Relaxed structures from a DFT study of interstitial Li at the coherent twin boundary on (111) in GaSb (F-43m)

They can include metastable forms and reference structures, such as a clean host or a free molecule. Learned potentials proposed many of the starting structures, and made any amorphous part.

A guest at one site (Ga120LiSb120, charge +1), relaxed in r2SCAN:
241
Lattice="13.009 -7.5107 0 0 15.0215 0 0 0 35.4334" pbc="T T T"
Sb 6.506 -3.756 2.629
Sb 10.841 -3.754 2.628
Sb 0 0 2.627
Sb 4.338 0 2.628
Sb 8.673 0 2.624
Sb 2.169 3.756 2.628
Sb 6.503 3.755 2.629
Sb 10.841 3.754 2.628
Sb 0 7.513 2.629
Sb 4.337 7.511 2.624
Sb 8.672 7.511 2.628
Sb 2.169 11.265 2.628
Ga 8.675 -5.008 3.51
Ga 2.17 -1.252 3.503
Ga 6.507 -1.252 3.505
Ga 10.841 -1.25 3.505
Ga 0.001 2.505 3.503
Ga 4.336 2.503 3.51
Ga 8.673 2.503 3.505
Ga 2.17 6.261 3.505
Ga 6.504 6.259 3.505
Ga 10.841 6.259 3.503
Ga 0.001 10.016 3.51
Ga 4.338 10.013 3.505
Sb 8.672 -5.007 6.168
Sb 2.17 -1.253 6.162
Sb 6.509 -1.25 6.162
Sb 10.838 -1.249 6.161
Sb 0 2.505 6.162
Sb 4.337 2.504 6.168
Sb 8.672 2.499 6.162
Sb 2.172 6.262 6.162
Sb 6.5 6.26 6.162
Sb 10.84 6.258 6.162
Sb 0 10.014 6.168
Sb 4.338 10.01 6.162
Ga 10.845 -6.26 7.04
Ga 4.341 -2.505 7.033
Ga 2.166 1.25 7.04
Ga 0.001 5.012 7.033
Ga 8.67 5.005 7.033
Ga 0.001 12.522 7.04
Ga 8.675 -2.503 7.053
Ga 6.505 1.251 7.053
Ga 10.841 1.253 7.053
Ga 4.336 5.008 7.053
Ga 2.17 8.764 7.053
Ga 6.506 8.762 7.053
Sb 10.832 -6.254 9.726
Sb 4.381 -2.53 9.711
Sb 8.675 -2.504 9.727
Sb 6.502 1.249 9.727
Sb 2.176 1.256 9.726
Sb 10.839 1.255 9.727
Sb 4.333 5.006 9.727
Sb 8.628 4.981 9.711
Sb 0 5.059 9.711
Sb 2.169 8.765 9.727
Sb 6.506 8.76 9.727
Sb 0 12.507 9.726
Ga 8.659 -5.001 10.635
Ga 2.24 -1.295 10.596
Ga 6.518 -1.246 10.632
Ga 10.827 -1.243 10.632
Ga 4.347 2.51 10.635
Ga 8.67 2.487 10.632
Ga -0.001 2.587 10.596
Ga 10.767 6.216 10.596
Ga 2.18 6.268 10.632
Ga 6.489 6.265 10.632
Ga -0.001 10 10.635
Ga 4.337 9.997 10.632
Li -0.001 -0.001 11.508
Sb 8.664 -5.002 13.281
Sb 2.178 -1.257 13.285
Sb 6.506 -1.252 13.28
Sb 10.841 -1.251 13.28
Sb 0 2.515 13.285
Sb 4.346 2.509 13.281
Sb 8.673 2.503 13.28
Sb 2.169 6.26 13.28
Sb 6.504 6.259 13.28
Sb 10.831 6.253 13.284
Sb 0 10.004 13.281
Sb 4.337 10.014 13.28
Ga 6.497 -3.751 14.174
Ga 10.823 -3.751 14.171
Ga 4.348 0.013 14.17
Ga 8.672 0 14.172
Ga 10.846 3.738 14.17
Ga 2.185 3.759 14.17
Ga 6.511 3.759 14.174
Ga 0 7.502 14.174
Ga 4.336 7.511 14.172
Ga 8.66 7.524 14.17
Ga 2.163 11.249 14.171
Ga 0 0 14.253
Sb 6.505 -3.755 16.823
Sb 10.842 -3.752 16.821
Sb 4.339 -0.002 16.821
Sb 8.673 0 16.822
Sb 2.167 3.759 16.821
Sb 6.504 3.755 16.823
Sb 10.838 3.755 16.821
Sb 0 7.511 16.823
Sb 4.336 7.511 16.822
Sb 8.67 7.508 16.821
Sb 2.172 11.265 16.821
Sb 0 0 16.875
Ga 10.823 -6.249 17.716
Ga 4.338 -2.505 17.711
Ga 8.671 -2.502 17.708
Ga 10.84 1.25 17.708
Ga 2.185 1.261 17.716
Ga 6.506 1.252 17.708
Ga 0 5.009 17.711
Ga 4.337 5.008 17.708
Ga 8.67 5.006 17.711
Ga 2.168 8.76 17.708
Ga 6.502 8.763 17.708
Ga 0 12.498 17.716
Sb 10.839 -6.258 20.365
Sb 4.337 -2.504 20.361
Sb 8.673 -2.504 20.359
Sb 2.17 1.253 20.365
Sb 6.504 1.251 20.359
Sb 10.841 1.252 20.359
Sb 0 5.008 20.361
Sb 4.336 5.007 20.359
Sb 8.672 5.007 20.361
Sb 2.168 8.763 20.359
Sb 6.505 8.762 20.359
Sb 0 12.516 20.365
Ga 8.67 -5.006 21.246
Ga 2.169 -1.253 21.245
Ga 6.505 -1.252 21.243
Ga 10.84 -1.251 21.243
Ga 0 2.505 21.245
Ga 4.338 2.505 21.246
Ga 8.672 2.503 21.243
Ga 2.168 6.259 21.243
Ga 6.503 6.259 21.243
Ga 10.839 6.258 21.245
Ga 0 10.011 21.246
Ga 4.336 10.013 21.243
Sb 8.672 -5.007 23.895
Sb 2.168 -1.252 23.895
Sb 6.505 -1.252 23.893
Sb 10.841 -1.252 23.893
Sb 0 2.504 23.895
Sb 4.337 2.504 23.895
Sb 8.673 2.503 23.893
Sb 2.168 6.259 23.893
Sb 6.504 6.259 23.893
Sb 10.841 6.259 23.895
Sb 0 10.014 23.895
Sb 4.337 10.014 23.893
Ga 6.503 -3.755 24.782
Ga 10.84 -3.755 24.781
Ga -0.001 0 24.782
Ga 4.336 0 24.781
Ga 8.672 0 24.781
Ga 2.168 3.755 24.781
Ga 6.505 3.755 24.782
Ga 10.84 3.755 24.781
Ga -0.001 7.51 24.782
Ga 4.336 7.51 24.781
Ga 8.672 7.51 24.781
Ga 2.168 11.265 24.781
Sb 6.505 -3.755 27.451
Sb 10.842 -3.755 27.451
Sb 0.001 0 27.452
Sb 4.337 0 27.451
Sb 8.674 0 27.451
Sb 2.169 3.756 27.451
Sb 6.506 3.756 27.451
Sb 10.842 3.756 27.451
Sb 0.001 7.511 27.451
Sb 4.337 7.511 27.451
Sb 8.673 7.511 27.451
Sb 2.169 11.267 27.451
Ga 8.674 -5.006 28.336
Ga 2.17 -1.251 28.337
Ga 6.506 -1.251 28.337
Ga 10.842 -1.251 28.337
Ga 0.001 2.505 28.337
Ga 4.338 2.504 28.336
Ga 8.674 2.504 28.337
Ga 2.17 6.26 28.337
Ga 6.506 6.26 28.337
Ga 10.842 6.26 28.337
Ga 0.002 10.015 28.336
Ga 4.338 10.015 28.337
Sb 8.673 -5.007 30.987
Sb 2.169 -1.252 30.988
Sb 6.505 -1.252 30.988
Sb 10.841 -1.252 30.988
Sb 0 2.504 30.988
Sb 4.336 2.504 30.987
Sb 8.673 2.504 30.988
Sb 2.168 6.259 30.988
Sb 6.505 6.259 30.988
Sb 10.841 6.259 30.988
Sb 0 10.015 30.987
Sb 4.337 10.014 30.988
Ga 10.842 -6.259 31.868
Ga 4.337 -2.503 31.869
Ga 8.673 -2.504 31.868
Ga 2.169 1.252 31.868
Ga 6.505 1.252 31.868
Ga 10.842 1.252 31.868
Ga 0.001 5.008 31.869
Ga 4.337 5.007 31.868
Ga 8.673 5.007 31.869
Ga 2.169 8.763 31.868
Ga 6.506 8.763 31.868
Ga 0.001 12.518 31.868
Sb 10.841 -6.259 34.524
Sb 4.337 -2.504 34.525
Sb 8.673 -2.504 34.523
Sb 2.169 1.252 34.524
Sb 6.504 1.252 34.523
Sb 10.841 1.252 34.523
Sb 0 5.008 34.525
Sb 4.337 5.007 34.523
Sb 8.673 5.007 34.525
Sb 2.168 8.763 34.523
Sb 6.505 8.763 34.523
Sb 0 12.518 34.524
Ga 6.506 -3.755 35.405
Ga 10.842 -3.755 35.404
Ga 0.001 0 35.403
Ga 4.337 0 35.404
Ga 8.674 0 35.401
Ga 2.169 3.756 35.404
Ga 6.505 3.755 35.405
Ga 10.842 3.756 35.404
Ga 0.001 7.512 35.405
Ga 4.337 7.511 35.401
Ga 8.674 7.511 35.404
Ga 2.169 11.267 35.404

A guest at one site (Ga120LiSb120, charge +1), relaxed in r2SCAN:
241
Lattice="13.009 -7.5107 0 0 15.0215 0 0 0 35.4334" pbc="T T T"
Sb 6.505 -3.755 2.63
Sb 10.841 -3.755 2.629
Sb 0 0 2.629
Sb 4.337 0 2.629
Sb 8.673 0 2.63
Sb 2.168 3.756 2.629
Sb 6.505 3.756 2.629
Sb 10.841 3.756 2.63
Sb 0.001 7.511 2.63
Sb 4.336 7.511 2.63
Sb 8.673 7.511 2.63
Sb 2.169 11.266 2.629
Ga 8.674 -5.007 3.509
Ga 2.169 -1.251 3.507
Ga 6.505 -1.251 3.51
Ga 10.842 -1.251 3.509
Ga 0.001 2.504 3.507
Ga 4.338 2.504 3.507
Ga 8.673 2.504 3.509
Ga 2.169 6.26 3.51
Ga 6.505 6.26 3.509
Ga 10.842 6.26 3.51
Ga 0.001 10.015 3.509
Ga 4.338 10.015 3.509
Sb 8.673 -5.007 6.165
Sb 2.168 -1.253 6.162
Sb 6.505 -1.252 6.166
Sb 10.841 -1.251 6.165
Sb -0.001 2.505 6.162
Sb 4.338 2.504 6.162
Sb 8.673 2.503 6.165
Sb 2.168 6.259 6.166
Sb 6.504 6.26 6.165
Sb 10.841 6.259 6.166
Sb 0 10.015 6.165
Sb 4.337 10.015 6.165
Ga 10.842 -6.258 7.048
Ga 4.337 -2.503 7.048
Ga 8.675 -2.504 7.047
Ga 2.169 1.252 7.039
Ga 6.505 1.253 7.048
Ga 10.842 1.252 7.05
Ga 0.001 5.007 7.048
Ga 4.337 5.007 7.048
Ga 8.672 5.007 7.047
Ga 2.169 8.765 7.047
Ga 6.505 8.763 7.05
Ga 0.001 12.519 7.048
Sb 10.838 -6.256 9.726
Sb 8.675 -2.505 9.722
Sb 13.005 -2.503 9.726
Sb 2.168 1.252 9.716
Sb 6.506 1.255 9.726
Sb 10.84 1.252 9.726
Sb 4.339 5.008 9.726
Sb 8.669 5.005 9.722
Sb 2.168 8.766 9.722
Sb 6.504 8.763 9.726
Sb 0.001 12.515 9.726
Sb 4.335 12.515 9.726
Ga 6.504 -1.252 10.594
Ga 10.838 -1.25 10.613
Ga 2.167 -1.248 10.599
Ga 0.003 2.501 10.599
Ga 4.331 2.501 10.6
Ga 8.674 2.504 10.613
Ga 13.007 2.5 10.613
Ga 2.167 6.259 10.594
Ga 6.505 6.26 10.613
Ga 10.839 6.258 10.594
Ga 4.336 10.011 10.613
Ga 8.669 10.015 10.613
Sb 8.675 -5.009 13.267
Sb 13 -5.002 13.264
Sb 6.55 -1.278 13.251
Sb 10.844 -1.252 13.267
Sb 4.345 2.509 13.264
Sb 8.67 2.502 13.267
Sb 10.796 6.233 13.251
Sb 2.168 6.311 13.251
Sb 6.501 6.258 13.267
Sb -0.001 10.018 13.267
Sb 4.337 10.018 13.267
Sb 2.168 13.76 13.264
Ga 4.408 -0.042 14.13
Ga 2.167 3.839 14.13
Ga 12.937 7.469 14.13
Ga 10.829 -3.749 14.171
Ga 8.687 0.007 14.168
Ga 12.995 0.01 14.168
Ga 10.839 3.739 14.168
Ga 6.515 3.762 14.171
Ga 4.349 7.52 14.168
Ga 8.657 7.517 14.168
Ga 6.506 11.25 14.168
Ga 2.168 11.253 14.171
Li 2.168 1.252 15.049
Sb 6.505 -3.756 16.818
Sb 10.832 -3.75 16.819
Sb 4.346 -0.005 16.823
Sb 8.673 0 16.818
Sb 2.168 3.767 16.823
Sb 6.513 3.761 16.819
Sb 10.841 3.755 16.818
Sb 0 7.512 16.818
Sb 4.337 7.512 16.818
Sb 8.672 7.511 16.818
Sb 13 7.506 16.822
Sb 2.168 11.256 16.819
Ga 10.828 -6.246 17.71
Ga 8.665 -2.499 17.713
Ga 12.991 -2.5 17.71
Ga 6.516 1.265 17.71
Ga 10.84 1.252 17.711
Ga 4.353 5.011 17.71
Ga 8.679 5.011 17.713
Ga 2.168 8.754 17.713
Ga 6.504 8.762 17.711
Ga 0.005 12.501 17.71
Ga 4.331 12.501 17.71
Ga 2.168 1.252 17.793
Sb 4.34 -2.504 20.36
Sb 8.673 -2.504 20.362
Sb 6.507 1.249 20.36
Sb 2.168 1.252 20.415
Sb 10.841 1.252 20.361
Sb 0.001 5.011 20.36
Sb 4.335 5.011 20.36
Sb 8.672 5.007 20.362
Sb 13.006 5.006 20.36
Sb 2.168 8.763 20.362
Sb 6.504 8.763 20.361
Sb 10.838 8.76 20.36
Ga 8.67 -5.007 21.247
Ga 6.506 -1.253 21.249
Ga 10.839 -1.251 21.247
Ga 8.674 2.504 21.247
Ga 2.168 6.261 21.249
Ga 6.505 6.26 21.247
Ga 10.838 6.258 21.249
Ga -0.001 10.012 21.247
Ga 4.336 10.012 21.247
Ga 12.991 -4.997 21.255
Ga 4.353 2.513 21.255
Ga 2.168 13.75 21.255
Sb 8.673 -5.007 23.896
Sb 13.007 -5.006 23.902
Sb 6.505 -1.252 23.897
Sb 10.841 -1.252 23.896
Sb 4.338 2.505 23.902
Sb 8.672 2.503 23.896
Sb 2.168 6.26 23.897
Sb 6.504 6.259 23.896
Sb 10.84 6.259 23.897
Sb 0 10.015 23.896
Sb 4.337 10.015 23.896
Sb 2.168 13.768 23.902
Ga 6.504 -3.756 24.785
Ga 10.838 -3.754 24.788
Ga 4.337 -0.001 24.786
Ga 8.673 0 24.785
Ga 2.168 3.757 24.786
Ga 6.507 3.757 24.788
Ga 10.84 3.754 24.785
Ga -0.001 7.511 24.785
Ga 4.336 7.511 24.785
Ga 8.671 7.511 24.785
Ga 13.007 7.51 24.786
Ga 2.168 11.263 24.788
Sb 6.505 -3.755 27.454
Sb 10.841 -3.754 27.456
Sb 0.001 0.001 27.455
Sb 4.337 0.001 27.455
Sb 8.673 0.001 27.454
Sb 2.169 3.756 27.455
Sb 6.506 3.756 27.456
Sb 10.842 3.756 27.454
Sb 0.001 7.511 27.454
Sb 4.337 7.511 27.454
Sb 8.673 7.511 27.454
Sb 2.169 11.266 27.456
Ga 8.673 -5.007 28.341
Ga 2.17 -1.251 28.341
Ga 6.506 -1.251 28.341
Ga 10.842 -1.25 28.341
Ga 0.001 2.505 28.341
Ga 4.338 2.505 28.341
Ga 8.675 2.504 28.341
Ga 2.17 6.26 28.341
Ga 6.506 6.261 28.341
Ga 10.842 6.26 28.341
Ga 0.001 10.015 28.341
Ga 4.338 10.015 28.341
Sb 8.672 -5.007 30.991
Sb 2.168 -1.252 30.991
Sb 6.505 -1.252 30.991
Sb 10.841 -1.251 30.991
Sb 0 2.504 30.991
Sb 4.336 2.504 30.991
Sb 8.673 2.504 30.991
Sb 2.168 6.259 30.991
Sb 6.505 6.259 30.991
Sb 10.841 6.259 30.991
Sb 0 10.014 30.991
Sb 4.337 10.014 30.991
Ga 10.841 -6.259 31.872
Ga 4.337 -2.503 31.872
Ga 8.673 -2.503 31.872
Ga 2.169 1.252 31.872
Ga 6.505 1.252 31.872
Ga 10.841 1.252 31.873
Ga 0.001 5.008 31.872
Ga 4.337 5.008 31.872
Ga 8.673 5.008 31.872
Ga 2.169 8.763 31.872
Ga 6.505 8.763 31.873
Ga 0.001 12.518 31.872
Sb 10.841 -6.259 34.526
Sb 4.337 -2.503 34.526
Sb 8.673 -2.503 34.526
Sb 2.168 1.252 34.526
Sb 6.505 1.252 34.526
Sb 10.841 1.252 34.527
Sb 0 5.008 34.526
Sb 4.337 5.008 34.526
Sb 8.673 5.008 34.526
Sb 2.168 8.763 34.526
Sb 6.505 8.763 34.527
Sb 0 12.518 34.526
Ga 6.505 -3.755 35.407
Ga 10.841 -3.755 35.407
Ga 0.001 0.001 35.407
Ga 4.337 0 35.407
Ga 8.673 0 35.407
Ga 2.169 3.756 35.407
Ga 6.505 3.756 35.407
Ga 10.842 3.756 35.407
Ga 0.001 7.511 35.407
Ga 4.337 7.511 35.407
Ga 8.674 7.511 35.407
Ga 2.169 11.267 35.407

A guest at one site (Ga120LiSb120, charge +1), relaxed in r2SCAN:
241
Lattice="13.009 -7.5107 0 0 15.0215 0 0 0 35.4334" pbc="T T T"
Sb 6.502 -3.754 2.628
Sb 10.796 -3.728 2.612
Sb 4.345 -0.004 2.625
Sb 8.671 0.003 2.628
Sb 2.168 3.766 2.625
Sb 6.55 3.782 2.612
Sb 10.845 3.757 2.628
Sb 0 7.508 2.628
Sb 4.338 7.508 2.628
Sb 8.676 7.514 2.628
Sb 13.001 7.507 2.625
Sb 2.169 11.215 2.612
Ga 12.938 -4.964 3.492
Ga 6.517 -1.257 3.532
Ga 10.84 -1.234 3.529
Ga 4.409 2.546 3.492
Ga 8.689 2.498 3.529
Ga 12.997 2.495 3.529
Ga 2.169 6.273 3.532
Ga 6.507 6.276 3.529
Ga 10.831 6.254 3.532
Ga 4.35 10.006 3.529
Ga 8.659 10.009 3.529
Ga 2.169 13.688 3.492
Li 2.169 1.253 4.417
Sb 8.672 -5.006 6.178
Sb 13 -5.001 6.182
Sb 6.513 -1.256 6.179
Sb 10.84 -1.25 6.178
Sb 4.346 2.51 6.182
Sb 8.674 2.505 6.178
Sb 2.168 6.269 6.179
Sb 6.505 6.26 6.178
Sb 10.833 6.255 6.179
Sb 0 10.014 6.178
Sb 4.337 10.014 6.178
Sb 2.168 13.759 6.182
Ga 4.354 -2.507 7.074
Ga 8.68 -2.506 7.077
Ga 6.517 1.241 7.074
Ga 10.842 1.253 7.075
Ga 0.005 5.025 7.074
Ga 4.333 5.025 7.074
Ga 8.667 5.005 7.077
Ga 12.993 5.004 7.074
Ga 2.169 8.771 7.077
Ga 6.505 8.763 7.075
Ga 10.83 8.751 7.074
Ga 2.169 1.253 7.159
Sb 4.339 -2.505 9.741
Sb 8.673 -2.504 9.743
Sb 6.507 1.251 9.741
Sb 10.84 1.252 9.742
Sb -0.001 5.011 9.741
Sb 4.336 5.011 9.741
Sb 8.672 5.007 9.743
Sb 13.006 5.005 9.741
Sb 2.168 8.763 9.743
Sb 6.504 8.763 9.742
Sb 10.837 8.761 9.741
Sb 2.168 1.252 9.796
Ga 8.669 -5.007 10.633
Ga 12.991 -4.997 10.639
Ga 6.504 -1.253 10.633
Ga 10.838 -1.25 10.633
Ga 4.353 2.513 10.639
Ga 8.674 2.504 10.633
Ga 13.007 2.501 10.633
Ga 2.167 6.26 10.633
Ga 6.505 6.26 10.633
Ga 10.839 6.258 10.633
Ga 4.336 10.012 10.633
Ga 2.167 13.75 10.639
Sb 8.673 -5.007 13.281
Sb 13.007 -5.005 13.286
Sb 6.506 -1.252 13.281
Sb 10.842 -1.251 13.281
Sb 4.339 2.505 13.286
Sb 8.673 2.504 13.281
Sb 2.168 6.261 13.281
Sb 6.504 6.26 13.281
Sb 10.84 6.259 13.281
Sb 0 10.015 13.281
Sb 4.337 10.015 13.281
Sb 2.168 13.768 13.286
Ga 6.505 -3.756 14.164
Ga 10.838 -3.753 14.167
Ga 4.338 -0.001 14.165
Ga 8.673 0 14.164
Ga 2.168 3.758 14.165
Ga 6.507 3.757 14.167
Ga 10.84 3.755 14.164
Ga -0.001 7.512 14.164
Ga 4.337 7.512 14.164
Ga 8.672 7.511 14.164
Ga 13.007 7.51 14.165
Ga 2.168 11.263 14.167
Sb 6.505 -3.755 16.816
Sb 10.84 -3.755 16.818
Sb 0 0 16.817
Sb 4.337 0 16.816
Sb 8.673 0 16.816
Sb 2.168 3.756 16.817
Sb 6.505 3.756 16.818
Sb 10.841 3.756 16.816
Sb 0 7.511 16.816
Sb 4.336 7.511 16.816
Sb 8.673 7.511 16.816
Sb 2.168 11.266 16.818
Ga 10.84 -6.259 17.699
Ga 4.336 -2.504 17.699
Ga 8.672 -2.503 17.7
Ga 2.168 1.252 17.699
Ga 6.504 1.252 17.699
Ga 10.84 1.252 17.699
Ga 0 5.008 17.699
Ga 4.336 5.008 17.699
Ga 8.673 5.008 17.7
Ga 2.168 8.762 17.7
Ga 6.504 8.763 17.699
Ga -0.001 12.518 17.699
Sb 10.841 -6.259 20.352
Sb 4.337 -2.503 20.352
Sb 8.673 -2.503 20.353
Sb 2.168 1.252 20.352
Sb 6.505 1.252 20.352
Sb 10.841 1.252 20.352
Sb 0 5.008 20.352
Sb 4.336 5.008 20.352
Sb 8.673 5.008 20.353
Sb 2.168 8.763 20.353
Sb 6.505 8.763 20.352
Sb 0 12.518 20.352
Ga 8.672 -5.007 21.233
Ga 2.168 -1.252 21.233
Ga 6.504 -1.252 21.234
Ga 10.84 -1.251 21.234
Ga -0.001 2.504 21.233
Ga 4.336 2.504 21.233
Ga 8.672 2.504 21.233
Ga 2.168 6.259 21.234
Ga 6.504 6.259 21.234
Ga 10.84 6.259 21.234
Ga -0.001 10.015 21.234
Ga 4.336 10.015 21.233
Sb 8.673 -5.007 23.886
Sb 2.168 -1.251 23.886
Sb 6.505 -1.251 23.887
Sb 10.841 -1.251 23.886
Sb 0 2.504 23.886
Sb 4.337 2.504 23.886
Sb 8.673 2.504 23.886
Sb 2.168 6.26 23.887
Sb 6.505 6.26 23.886
Sb 10.841 6.26 23.887
Sb 0 10.015 23.886
Sb 4.337 10.015 23.886
Ga 6.504 -3.755 24.772
Ga 10.84 -3.755 24.771
Ga 0 0 24.771
Ga 4.336 0 24.771
Ga 8.672 0 24.772
Ga 2.168 3.756 24.771
Ga 6.504 3.756 24.771
Ga 10.84 3.756 24.772
Ga -0.001 7.511 24.772
Ga 4.336 7.511 24.772
Ga 8.672 7.511 24.772
Ga 2.168 11.266 24.771
Sb 6.506 -3.755 27.445
Sb 10.841 -3.754 27.444
Sb 0.001 0.001 27.444
Sb 4.337 0.001 27.444
Sb 8.674 0.001 27.445
Sb 2.169 3.756 27.444
Sb 6.506 3.757 27.444
Sb 10.841 3.756 27.445
Sb 0.001 7.512 27.445
Sb 4.337 7.512 27.445
Sb 8.673 7.512 27.445
Sb 2.169 11.267 27.444
Ga 8.675 -5.006 28.329
Ga 2.17 -1.251 28.327
Ga 6.506 -1.25 28.327
Ga 10.843 -1.25 28.329
Ga 0.001 2.505 28.327
Ga 4.338 2.505 28.327
Ga 8.674 2.505 28.329
Ga 2.17 6.26 28.327
Ga 6.505 6.26 28.329
Ga 10.842 6.261 28.327
Ga 0.001 10.016 28.329
Ga 4.338 10.016 28.329
Sb 8.673 -5.007 30.983
Sb 2.168 -1.252 30.981
Sb 6.505 -1.251 30.98
Sb 10.842 -1.251 30.983
Sb -0.001 2.505 30.981
Sb 4.338 2.505 30.981
Sb 8.673 2.504 30.983
Sb 2.168 6.26 30.98
Sb 6.504 6.26 30.983
Sb 10.841 6.26 30.98
Sb 0 10.016 30.983
Sb 4.337 10.016 30.983
Ga 10.842 -6.259 31.861
Ga 4.338 -2.501 31.861
Ga 8.673 -2.502 31.859
Ga 2.169 1.253 31.851
Ga 6.505 1.252 31.861
Ga 10.842 1.253 31.863
Ga 0.002 5.009 31.861
Ga 4.336 5.009 31.861
Ga 8.674 5.009 31.86
Ga 2.169 8.763 31.859
Ga 6.505 8.764 31.863
Ga 0 12.52 31.861
Sb 4.34 -2.503 34.521
Sb 8.67 -2.501 34.517
Sb 2.169 1.253 34.511
Sb 6.507 1.25 34.52
Sb 10.841 1.253 34.521
Sb 0.002 5.011 34.521
Sb 4.335 5.011 34.521
Sb 8.676 5.01 34.517
Sb 13.006 5.008 34.521
Sb 2.169 8.76 34.517
Sb 6.505 8.764 34.521
Sb 10.839 8.761 34.521
Ga 6.507 -3.756 35.405
Ga 10.841 -3.754 35.385
Ga 0.005 0.004 35.391
Ga 4.333 0.004 35.391
Ga 8.676 0 35.405
Ga 2.169 3.752 35.391
Ga 6.506 3.757 35.385
Ga 10.84 3.755 35.405
Ga 0 7.515 35.405
Ga 4.338 7.515 35.405
Ga 8.671 7.511 35.405
Ga 2.169 11.267 35.385
